Relaxed structures from a DFT study of these cases:
- the reaction C6H6N* + H2O → aniline + OH* at a full inhibitor layer of aniline (bound by aniline + OH* → C6H6N* + H2O; 2.7 per nm²) on amorphous TiO2 with 4.1 OH per nm²
- H2O adsorbed on a full inhibitor layer of aniline (bound by aniline + OH* → C6H6N* + H2O; 2.7 per nm²) on amorphous TiO2 with 4.1 OH per nm²

They can include metastable forms and reference structures, such as a clean host or a free molecule. Learned potentials proposed many of the starting structures, and made any amorphous part.

A slab (C24H28N4O72Ti36), relaxed in r2SCAN+rVV10 with the first 47 atoms held:
164
Lattice="13 0 0 -6.5 11.2583 0 0 0 30" pbc="T T F"
O 7.145 3.862 6
O -3.152 5.491 6.403
O 4.19 3.112 6.476
O 3.922 0.177 6.751
Ti 8.773 4.061 6.781
O -2.293 8.465 6.923
O 9.6 2.466 7.042
Ti 5.65 3.967 7.07
Ti -2.344 6.75 7.475
Ti 3.905 1.723 7.724
O 5.365 5.664 7.66
Ti -2.189 10.043 7.885
O -0.652 6.258 7.987
Ti 9.406 1.253 8.396
O 8.118 4.448 8.43
O 4.618 8.38 8.356
O 4.009 11.092 8.418
O 5.609 2.754 8.466
O 7.615 0.843 8.588
O 2.293 1.978 8.579
O -0.467 9.516 8.633
O -3.709 9.711 8.83
Ti 5.281 6.845 9.042
O 4.681 0.531 9.054
O -3.212 6.684 9.059
O 7.301 7.459 9.077
O 1.489 4.777 9.332
O 6.505 10.214 9.357
Ti 4.756 9.804 9.48
Ti 6.247 1.338 9.596
Ti 8.244 5.801 9.605
Ti 0.101 5.889 9.558
Ti -5.105 9.102 9.731
O 9.809 2.031 9.945
O 3.756 6.204 9.909
Ti 1.299 1.832 10.098
Ti 0.307 9.35 10.187
O 2.165 9.78 10.227
O -0.526 1.768 10.281
O 6.402 5.481 10.282
O 0.693 7.411 10.531
Ti 2.87 4.807 10.566
O -1.097 5.112 10.661
O 4.293 3.589 10.766
O 5.373 8.192 10.752
O -0.17 11.157 10.923
O 1.778 0.325 10.963
O 6.796 2.582 11.065
Ti 10.992 1.423 11.195
O 8.905 5.051 11.161
O 1.806 3.086 11.334
O -1.369 8.983 11.313
O 4.385 10.73 11.275
Ti 5.809 4.251 11.436
O -4.38 8.725 11.414
Ti -2.452 4.951 11.839
Ti 2.652 10.17 11.964
O 10.709 3.049 12.139
O 1.959 5.521 12.102
O 8.742 0.726 12.175
O 4.689 5.604 12.349
Ti 1.535 7.311 12.285
O 3.136 8.14 12.342
Ti -2.846 8.576 12.327
Ti 5.069 7.516 12.37
O -2.414 6.763 12.544
O 0.941 9.354 12.457
Ti 2.145 0.076 12.728
Ti 7.419 1.869 12.706
Ti -0.739 10.438 12.65
O -2.711 10.575 12.757
O 6.812 6.984 12.99
O 11.957 1.188 13.107
Ti 1.85 3.393 13.202
O 6.297 3.885 13.313
O 6.12 0.835 13.381
O 5.452 8.944 13.543
O 2.144 1.644 13.574
O -5.581 10.309 13.579
O -2.252 4.729 13.789
Ti -1.482 2.988 13.878
O 0.234 3.69 13.931
O 0.576 6.926 13.902
H 0.337 5.991 14.02
Ti 7.305 8.326 14.044
O 3.491 10.499 14.028
Ti 5.444 10.811 13.954
O 8.39 2.692 14.083
O -3.778 8.172 14.064
O -1.121 9.244 14.077
O 3.228 4.001 14.224
Ti 4.736 4.958 14.166
Ti -2.915 6.426 14.427
O 4.249 6.682 14.61
Ti 7.466 4.195 15.027
O 8.542 5.615 15.031
Ti -0.331 8.223 15.31
O 7.9 0.367 15.411
O 10.754 2.375 15.375
O -1.571 6.804 15.501
H 6.911 0.35 15.639
H 4.791 0.511 15.583
H 0.514 2.191 15.63
O 5.872 4.799 15.632
O 1.374 8.902 15.589
Ti 2.714 10.086 15.642
O 6.73 7.933 15.731
Ti 9.012 1.887 15.791
N 5.921 11.007 15.775
Ti 4.991 7.477 16.086
H 5.559 10.142 16.188
O 5.462 0.336 16.253
O 4.047 8.994 16.339
C 0.919 1.568 16.411
O 8.069 3.18 16.516
H -3.444 8.541 16.523
C 0.414 0.278 16.598
H -1.183 10.664 16.554
H 2.27 7.129 16.877
N 9.766 0.395 17.074
H 2.307 3.059 17.062
N -0.868 8.879 17.113
H 10.776 0.399 17.193
C 1.931 2.055 17.223
C -3.175 8.22 17.523
C -5.569 10.757 17.644
C 2.285 6.417 17.695
N 4.707 6.466 17.694
H -0.036 9.119 17.651
H 0.149 6.249 17.777
H 7.058 9.749 17.791
H 7.255 0.91 17.916
H 5.508 5.943 18.037
H 7.865 7.514 17.971
C -1.859 8.395 17.97
C 2.456 1.266 18.243
C 1.093 5.926 18.206
C 3.516 5.996 18.227
C 2.624 11.126 18.226
C -4.132 7.661 18.356
C 7.796 0.199 18.527
C -4.553 11.247 18.452
H 4.33 9.965 18.835
H 3.252 1.65 18.868
C 3.306 10.233 19.067
H -4.15 10.614 19.234
C 1.089 5.019 19.261
C 3.504 5.077 19.287
C -1.552 8.04 19.293
H -0.534 8.16 19.646
C 0.671 10.897 19.634
H 0.154 4.638 19.651
H 4.447 4.739 19.705
C -3.819 7.303 19.663
C 2.303 4.603 19.796
H -0.358 11.162 19.849
C -2.523 7.508 20.128
C 2.675 9.688 20.173
H 8.428 6.87 20.31
C 1.353 10.013 20.461
H 2.318 3.891 20.614
H 3.217 8.997 20.806
H -2.26 7.234 21.143
H 0.861 9.582 21.324

A slab (C24H28N4O72Ti36), relaxed in r2SCAN+rVV10 with the first 47 atoms held:
164
Lattice="13 0 0 -6.5 11.2583 0 0 0 30" pbc="T T F"
O 7.145 3.862 6
O -3.152 5.491 6.403
O 4.19 3.112 6.476
O 3.922 0.177 6.751
Ti 8.773 4.061 6.781
O -2.293 8.465 6.923
O 9.6 2.466 7.042
Ti 5.65 3.967 7.07
Ti -2.344 6.75 7.475
Ti 3.905 1.723 7.724
O 5.365 5.664 7.66
Ti -2.189 10.043 7.885
O -0.652 6.258 7.987
Ti 9.406 1.253 8.396
O 8.118 4.448 8.43
O 4.618 8.38 8.356
O 4.009 11.092 8.418
O 5.609 2.754 8.466
O 7.615 0.843 8.588
O 2.293 1.978 8.579
O -0.467 9.516 8.633
O -3.709 9.711 8.83
Ti 5.281 6.845 9.042
O 4.681 0.531 9.054
O -3.212 6.684 9.059
O 7.301 7.459 9.077
O 1.489 4.777 9.332
O 6.505 10.214 9.357
Ti 4.756 9.804 9.48
Ti 6.247 1.338 9.596
Ti 8.244 5.801 9.605
Ti 0.101 5.889 9.558
Ti -5.105 9.102 9.731
O 9.809 2.031 9.945
O 3.756 6.204 9.909
Ti 1.299 1.832 10.098
Ti 0.307 9.35 10.187
O 2.165 9.78 10.227
O -0.526 1.768 10.281
O 6.402 5.481 10.282
O 0.693 7.411 10.531
Ti 2.87 4.807 10.566
O -1.097 5.112 10.661
O 4.293 3.589 10.766
O 5.373 8.192 10.752
O -0.17 11.157 10.923
O 1.778 0.325 10.963
O 6.794 2.591 11.072
Ti 10.99 1.409 11.188
O 8.906 5.041 11.154
O 1.799 3.082 11.338
O 4.389 10.724 11.258
Ti 5.806 4.268 11.445
O -4.425 8.685 11.419
O -1.343 8.963 11.354
Ti -2.449 4.93 11.831
Ti 2.673 10.129 11.96
O 10.68 3.028 12.149
O 1.928 5.523 12.081
O 8.784 0.718 12.174
Ti 1.531 7.306 12.281
O 3.14 8.147 12.328
Ti -2.878 8.545 12.291
O 4.649 5.586 12.351
Ti 5.07 7.504 12.37
O -2.415 6.749 12.518
O 0.954 9.355 12.453
Ti 2.184 0.109 12.735
Ti 7.477 1.856 12.665
Ti -0.741 10.395 12.679
O -2.708 10.522 12.75
O 6.818 6.969 12.953
O 11.952 1.167 13.105
Ti 1.835 3.405 13.218
O 6.314 3.981 13.321
O 6.194 0.823 13.422
O 5.504 8.967 13.477
O 2.264 1.671 13.589
O -5.549 10.342 13.568
O -2.185 4.734 13.771
Ti -1.496 2.963 13.877
O 0.542 6.952 13.871
O 0.218 3.621 13.956
H 0.277 6.026 13.993
O -3.726 8.173 14.039
Ti 7.349 8.339 13.954
O 3.532 10.486 14.017
Ti 5.464 10.808 13.966
O 8.318 2.654 14.123
O 3.102 4.169 14.24
Ti 4.729 4.949 14.173
O -0.987 9.413 14.223
Ti -2.873 6.414 14.415
O 4.241 6.714 14.537
H 5.224 1.951 14.618
H 7.122 0.312 14.905
O 8.618 5.534 15.015
Ti 7.413 4.229 15.078
O 5.191 2.68 15.262
O 10.689 2.379 15.367
Ti -0.254 8.246 15.386
O 7.902 0.3 15.488
O -1.549 6.838 15.482
O 5.963 5.226 15.603
O 1.493 8.805 15.596
O 6.834 7.983 15.654
Ti 2.835 9.994 15.654
Ti 8.964 1.882 15.813
N 6.016 11.09 15.782
H 4.479 2.455 15.882
Ti 5.143 7.34 16.021
O 4.201 8.921 16.22
H 5.977 10.142 16.168
C 0.64 0.508 16.308
H -0.304 2.432 16.44
H -4.676 9.98 16.392
O 8.034 3.198 16.545
C 0.612 1.877 16.588
H -3.251 8.46 16.552
C -4.691 11.045 16.581
H 2.377 7.126 16.945
N 9.79 0.339 17.028
C 2.925 0.416 17.113
H 10.81 0.353 17.074
C 1.733 2.508 17.111
N -0.704 8.76 17.21
H 1.693 3.567 17.339
H -2.69 11.085 17.332
C 2.891 1.784 17.38
C -3.045 8.247 17.593
H 0.114 9.062 17.735
C 2.417 6.502 17.831
N 4.836 6.569 17.771
H 3.735 2.275 17.855
H 7.308 0.754 17.975
H 0.288 6.361 18.001
H 7.927 7.775 18.046
C -1.732 8.394 18.066
H 5.653 6.132 18.188
C 2.728 11.058 18.216
C 1.242 6.073 18.43
C 3.666 6.138 18.366
C -4.069 7.869 18.446
C 7.906 0.087 18.584
H 4.497 9.948 18.73
C 3.482 10.193 19.022
C -1.491 8.153 19.43
C 3.684 5.322 19.51
C 1.271 5.278 19.573
C 0.866 10.785 19.734
C -3.819 7.631 19.793
H -0.478 8.242 19.806
H 4.64 5.027 19.933
H 0.348 4.948 20.032
H -0.158 11.017 20.006
C 2.502 4.905 20.103
C 2.931 9.638 20.165
C -2.522 7.779 20.276
H 8.378 7.34 20.459
C 1.621 9.931 20.529
H 3.525 8.962 20.768
H 2.544 4.278 20.986
H -2.309 7.593 21.323
H 1.192 9.494 21.422

A slab (C24H26N4O71Ti36), relaxed in r2SCAN+rVV10 with the first 47 atoms held:
161
Lattice="13 0 0 -6.5 11.2583 0 0 0 30" pbc="T T F"
O 7.145 3.862 6
O -3.152 5.491 6.403
O 4.19 3.112 6.476
O 3.922 0.177 6.751
Ti 8.773 4.061 6.781
O -2.293 8.465 6.923
O 9.6 2.466 7.042
Ti 5.65 3.967 7.07
Ti -2.344 6.75 7.475
Ti 3.905 1.723 7.724
O 5.365 5.664 7.66
Ti -2.189 10.043 7.885
O -0.652 6.258 7.987
Ti 9.406 1.253 8.396
O 8.118 4.448 8.43
O 4.618 8.38 8.356
O 4.009 11.092 8.418
O 5.609 2.754 8.466
O 7.615 0.843 8.588
O 2.293 1.978 8.579
O -0.467 9.516 8.633
O -3.709 9.711 8.83
Ti 5.281 6.845 9.042
O 4.681 0.531 9.054
O -3.212 6.684 9.059
O 7.301 7.459 9.077
O 1.489 4.777 9.332
O 6.505 10.214 9.357
Ti 4.756 9.804 9.48
Ti 6.247 1.338 9.596
Ti 8.244 5.801 9.605
Ti 0.101 5.889 9.558
Ti -5.105 9.102 9.731
O 9.809 2.031 9.945
O 3.756 6.204 9.909
Ti 1.299 1.832 10.098
Ti 0.307 9.35 10.187
O 2.165 9.78 10.227
O -0.526 1.768 10.281
O 6.402 5.481 10.282
O 0.693 7.411 10.531
Ti 2.87 4.807 10.566
O -1.097 5.112 10.661
O 4.293 3.589 10.766
O 5.373 8.192 10.752
O -0.17 11.157 10.923
O 1.778 0.325 10.963
O 6.792 2.579 11.062
Ti 10.988 1.421 11.197
O 8.903 5.045 11.16
O 1.809 3.086 11.333
O -1.363 8.973 11.317
O 4.396 10.722 11.278
Ti 5.808 4.254 11.438
O -4.38 8.717 11.41
Ti -2.454 4.951 11.837
Ti 2.662 10.153 11.96
O 10.705 3.05 12.14
O 1.96 5.519 12.1
O 8.784 0.737 12.157
Ti 1.529 7.307 12.287
O 3.138 8.138 12.341
Ti -2.851 8.574 12.327
O 4.691 5.601 12.356
Ti 5.068 7.513 12.367
O -2.419 6.762 12.542
O 0.948 9.353 12.453
Ti 2.143 0.079 12.729
Ti 7.46 1.866 12.678
Ti -0.748 10.406 12.657
O -2.71 10.585 12.73
O 6.813 6.987 12.984
O 11.942 1.192 13.113
Ti 1.842 3.396 13.199
O 6.316 3.882 13.307
O 6.263 0.763 13.456
O 2.107 1.647 13.577
O 5.443 8.934 13.553
O -5.59 10.302 13.563
O -2.269 4.726 13.79
Ti -1.486 2.993 13.881
O 0.221 3.703 13.924
O 0.556 6.922 13.882
Ti 5.437 10.807 13.943
H 0.31 5.989 13.998
Ti 7.302 8.325 14.045
O 3.478 10.483 14.02
O 8.38 2.638 14.116
O -3.779 8.179 14.059
O -1.129 9.248 14.07
O 3.228 3.995 14.213
Ti 4.737 4.951 14.174
Ti -2.921 6.43 14.424
O 4.253 6.666 14.631
H 7.131 0.395 14.896
Ti 7.469 4.191 15.026
O 8.524 5.626 15.011
Ti -0.338 8.23 15.337
O 10.759 2.394 15.397
O 7.884 0.363 15.521
O -1.581 6.807 15.498
O 1.397 8.878 15.537
H 0.499 2.199 15.637
O 5.873 4.764 15.638
Ti 2.718 10.069 15.64
O 6.73 7.934 15.734
Ti 9.032 1.908 15.831
N 5.901 11.009 15.762
Ti 4.994 7.482 16.1
H 5.548 10.134 16.163
O 4.045 8.994 16.366
C 0.838 1.598 16.465
O 8.103 3.225 16.533
H -3.399 8.535 16.516
C 0.332 0.306 16.637
H 2.276 7.159 16.977
N 9.743 0.376 17.082
N -0.823 8.847 17.116
H 10.756 0.391 17.175
H 2.146 3.12 17.205
C 1.77 2.113 17.35
C -3.149 8.276 17.538
H -0.017 9.198 17.63
N 4.735 6.461 17.702
C -5.72 10.806 17.731
C 2.314 6.472 17.816
H 7.191 0.71 17.901
H 6.912 9.794 17.861
H 5.539 5.924 18.016
H 0.183 6.363 18.003
H 7.874 7.64 18.01
C -1.833 8.463 17.988
C 3.559 6.035 18.3
C 2.65 11.142 18.274
C 2.219 1.349 18.424
C 1.137 6.025 18.397
C -4.126 7.799 18.397
C 1.721 0.064 18.608
C 7.801 0.117 18.571
H 4.461 10.19 18.934
H 2.952 1.757 19.109
C 3.418 10.38 19.165
C -1.555 8.215 19.344
C 3.577 5.145 19.385
H -4.425 10.705 19.425
C 1.163 5.148 19.477
C -3.838 7.544 19.734
H -0.54 8.344 19.703
C 0.746 10.858 19.735
H 4.531 4.798 19.768
H 0.24 4.802 19.923
C 2.392 4.715 19.965
H -0.299 11.049 19.951
C -2.547 7.77 20.202
C 2.852 9.867 20.321
H 8.391 7.176 20.401
C 1.513 10.101 20.612
H 2.43 4.032 20.806
H 3.462 9.275 20.993
H -2.304 7.577 21.241
H 1.072 9.697 21.515

A slab (C18H21N3O72Ti36), relaxed in r2SCAN+rVV10 with the first 47 atoms held:
150
Lattice="13 0 0 -6.5 11.2583 0 0 0 30" pbc="T T F"
O 7.145 3.862 6
O -3.152 5.491 6.403
O 4.19 3.112 6.476
O 3.922 0.177 6.751
Ti 8.773 4.061 6.781
O -2.293 8.465 6.923
O 9.6 2.466 7.042
Ti 5.65 3.967 7.07
Ti -2.344 6.75 7.475
Ti 3.905 1.723 7.724
O 5.365 5.664 7.66
Ti -2.189 10.043 7.885
O -0.652 6.258 7.987
Ti 9.406 1.253 8.396
O 8.118 4.448 8.43
O 4.618 8.38 8.356
O 4.009 11.092 8.418
O 5.609 2.754 8.466
O 7.615 0.843 8.588
O 2.293 1.978 8.579
O -0.467 9.516 8.633
O -3.709 9.711 8.83
Ti 5.281 6.845 9.042
O 4.681 0.531 9.054
O -3.212 6.684 9.059
O 7.301 7.459 9.077
O 1.489 4.777 9.332
O 6.505 10.214 9.357
Ti 4.756 9.804 9.48
Ti 6.247 1.338 9.596
Ti 8.244 5.801 9.605
Ti 0.101 5.889 9.558
Ti -5.105 9.102 9.731
O 9.809 2.031 9.945
O 3.756 6.204 9.909
Ti 1.299 1.832 10.098
Ti 0.307 9.35 10.187
O 2.165 9.78 10.227
O -0.526 1.768 10.281
O 6.402 5.481 10.282
O 0.693 7.411 10.531
Ti 2.87 4.807 10.566
O -1.097 5.112 10.661
O 4.293 3.589 10.766
O 5.373 8.192 10.752
O -0.17 11.157 10.923
O 1.778 0.325 10.963
O 6.791 2.567 11.067
Ti 10.989 1.421 11.203
O 8.907 5.037 11.155
O -1.394 8.987 11.244
O 1.805 3.087 11.335
O 4.385 10.726 11.274
Ti 5.81 4.25 11.433
O -4.37 8.77 11.423
Ti -2.45 4.951 11.842
Ti 2.663 10.134 11.961
O 1.96 5.524 12.1
O 8.773 0.728 12.168
O 10.704 3.049 12.153
O 4.689 5.594 12.342
Ti 1.503 7.296 12.303
Ti -2.816 8.581 12.329
Ti 5.053 7.516 12.368
O 3.119 8.149 12.353
O 0.925 9.371 12.434
O -2.443 6.764 12.53
Ti -0.755 10.446 12.599
Ti 2.127 0.047 12.723
Ti 7.466 1.862 12.688
O -2.693 10.627 12.724
O 6.797 6.986 12.98
O 11.925 1.173 13.135
Ti 1.842 3.367 13.205
O 6.31 3.875 13.305
O 6.259 0.747 13.466
O 2.099 1.618 13.56
O 5.426 8.934 13.554
O -5.61 10.294 13.589
O -2.218 4.751 13.797
Ti -1.484 2.988 13.892
O 0.495 6.915 13.857
O -1.216 9.091 13.871
O 0.232 3.668 13.953
H 0.269 5.981 13.997
Ti 5.419 10.793 13.991
O 8.379 2.643 14.115
O -3.803 8.169 14.069
Ti 7.29 8.313 14.054
O 3.477 10.503 14.069
O 3.243 3.96 14.202
Ti 4.736 4.937 14.152
Ti -2.917 6.447 14.432
O 4.221 6.653 14.595
H 7.098 0.405 14.934
Ti 7.468 4.194 15.027
O 8.547 5.614 15.007
Ti -0.459 8.359 15.31
O 10.748 2.41 15.407
O 1.323 8.872 15.444
O 7.865 0.373 15.54
O 5.874 4.801 15.62
O -1.637 6.887 15.574
O 6.699 7.883 15.733
Ti 2.67 10.031 15.67
Ti 9.017 1.897 15.842
H 0.438 2.191 15.838
N 5.959 10.971 15.818
Ti 4.961 7.427 16.077
O 4.011 8.951 16.31
H 5.599 10.121 16.259
C 1.038 1.479 16.386
H 2.243 6.754 16.449
C 0.616 0.15 16.475
O 8.083 3.225 16.53
O -1.07 9.429 16.651
H -1.988 9.722 16.711
H 2.514 2.933 16.916
N 9.821 0.403 17.038
H 10.835 0.505 17.025
C 2.207 1.897 17.005
H 0.104 5.737 17.123
C 2.206 6.109 17.322
H -5.447 9.482 17.336
C -5.127 10.514 17.25
H 0.82 10.808 17.631
C 2.967 1.002 17.749
C 1 5.539 17.704
N 4.589 6.403 17.658
C -3.966 10.943 17.879
C 3.381 5.851 18.05
H 3.876 1.332 18.237
H 5.375 6.002 18.159
C 2.92 10.911 18.164
C 1.598 10.463 18.299
H -3.403 10.243 18.489
C 0.927 4.707 18.818
H 4.908 10.819 18.985
H -0.014 4.257 19.106
C 3.884 10.473 19.087
C 3.297 5.004 19.167
C 1.272 9.557 19.307
H 0.251 9.203 19.373
C 2.085 4.444 19.542
H 4.196 4.791 19.736
C 3.538 9.592 20.093
C 2.231 9.114 20.201
H 2.048 3.788 20.404
H 4.296 9.259 20.791
H 1.974 8.401 20.974

A slab (C18H21N3O72Ti36), relaxed in r2SCAN+rVV10 with the first 47 atoms held:
150
Lattice="13 0 0 -6.5 11.2583 0 0 0 30" pbc="T T F"
O 7.145 3.862 6
O -3.152 5.491 6.403
O 4.19 3.112 6.476
O 3.922 0.177 6.751
Ti 8.773 4.061 6.781
O -2.293 8.465 6.923
O 9.6 2.466 7.042
Ti 5.65 3.967 7.069
Ti -2.344 6.75 7.476
Ti 3.905 1.723 7.724
O 5.365 5.664 7.66
Ti -2.189 10.043 7.885
O -0.652 6.258 7.987
Ti 9.406 1.253 8.396
O 8.118 4.448 8.43
O 4.618 8.38 8.356
O 4.009 11.092 8.418
O 5.609 2.754 8.466
O 7.615 0.843 8.588
O 2.293 1.978 8.579
O -0.467 9.516 8.633
O -3.709 9.711 8.83
Ti 5.281 6.845 9.042
O 4.681 0.531 9.054
O -3.212 6.684 9.059
O 7.301 7.459 9.077
O 1.489 4.777 9.332
O 6.505 10.214 9.358
Ti 4.756 9.804 9.48
Ti 6.247 1.338 9.596
Ti 8.244 5.801 9.605
Ti 0.102 5.889 9.558
Ti -5.104 9.102 9.731
O 9.808 2.031 9.945
O 3.756 6.204 9.909
Ti 1.299 1.832 10.098
Ti 0.307 9.35 10.187
O 2.165 9.78 10.227
O -0.526 1.768 10.281
O 6.402 5.481 10.282
O 0.693 7.411 10.531
Ti 2.87 4.807 10.566
O -1.097 5.112 10.661
O 4.293 3.589 10.766
O 5.373 8.192 10.752
O -0.17 11.157 10.923
O 1.778 0.325 10.963
O 6.791 2.567 11.068
Ti 10.989 1.42 11.201
O 8.906 5.036 11.155
O -1.396 8.987 11.24
O 1.806 3.084 11.339
O 4.383 10.726 11.273
Ti 5.81 4.25 11.433
O -4.371 8.771 11.423
Ti -2.45 4.95 11.841
Ti 2.663 10.134 11.961
O 1.96 5.528 12.095
O 8.772 0.729 12.168
O 10.701 3.048 12.151
O 4.688 5.595 12.341
Ti 1.504 7.295 12.303
Ti -2.814 8.579 12.327
Ti 5.052 7.517 12.368
O 3.118 8.151 12.353
O 0.923 9.372 12.432
O -2.443 6.763 12.528
Ti -0.756 10.448 12.597
Ti 2.125 0.044 12.724
Ti 7.466 1.862 12.689
O -2.693 10.628 12.725
O 6.796 6.984 12.979
O 11.924 1.171 13.133
Ti 1.84 3.355 13.211
O 6.307 3.875 13.307
O 6.258 0.745 13.467
O 2.093 1.609 13.575
O 5.427 8.936 13.552
O -5.608 10.291 13.59
O -2.22 4.749 13.795
Ti -1.487 2.985 13.889
O 0.228 3.668 13.949
O 0.494 6.911 13.855
O -1.218 9.083 13.862
H 0.27 5.976 13.994
Ti 5.416 10.794 13.993
O 8.376 2.643 14.116
Ti 4.734 4.938 14.15
O -3.802 8.167 14.069
Ti 7.292 8.312 14.05
O 3.477 10.505 14.067
O 3.241 3.959 14.2
Ti -2.916 6.445 14.431
O 4.218 6.654 14.591
H 7.098 0.402 14.931
Ti 7.466 4.196 15.028
O 8.55 5.612 15.009
Ti -0.458 8.355 15.299
O 10.741 2.407 15.403
O 1.326 8.87 15.431
O 7.865 0.37 15.537
O 5.875 4.814 15.62
O -1.636 6.886 15.574
O 6.704 7.886 15.73
Ti 2.67 10.028 15.671
Ti 9.013 1.894 15.844
N 5.96 10.984 15.819
H 0.308 2.252 15.928
Ti 4.966 7.424 16.073
O 4.019 8.947 16.294
H 5.635 10.116 16.252
C 0.954 1.551 16.436
C 0.605 0.198 16.474
O 8.077 3.223 16.53
H 2.24 6.794 16.483
O -1.068 9.434 16.636
H -1.984 9.735 16.681
N 9.817 0.408 17.05
H 10.831 0.509 17.037
H 2.354 3.06 17.018
C 2.104 2.006 17.064
H -5.347 9.522 17.248
C -5.081 10.572 17.201
H 0.074 5.917 17.259
C 2.194 6.202 17.391
H 0.816 10.791 17.62
N 4.591 6.417 17.665
C 2.921 1.123 17.762
C 0.974 5.712 17.831
C -3.938 11.038 17.838
C 3.373 5.933 18.109
C 2.922 10.864 18.141
H 5.375 5.999 18.158
H 3.815 1.481 18.257
C 1.601 10.404 18.257
H -3.331 10.346 18.414
C 0.889 4.946 18.99
C 3.89 10.376 19.035
H 4.912 10.734 18.951
C 1.285 9.431 19.205
H -0.066 4.56 19.323
C 3.278 5.15 19.271
H 0.266 9.067 19.251
C 2.051 4.668 19.702
H 4.18 4.928 19.832
C 3.554 9.426 19.979
C 2.252 8.93 20.058
H 2.006 4.061 20.599
H 4.317 9.05 20.649
H 2.004 8.157 20.775
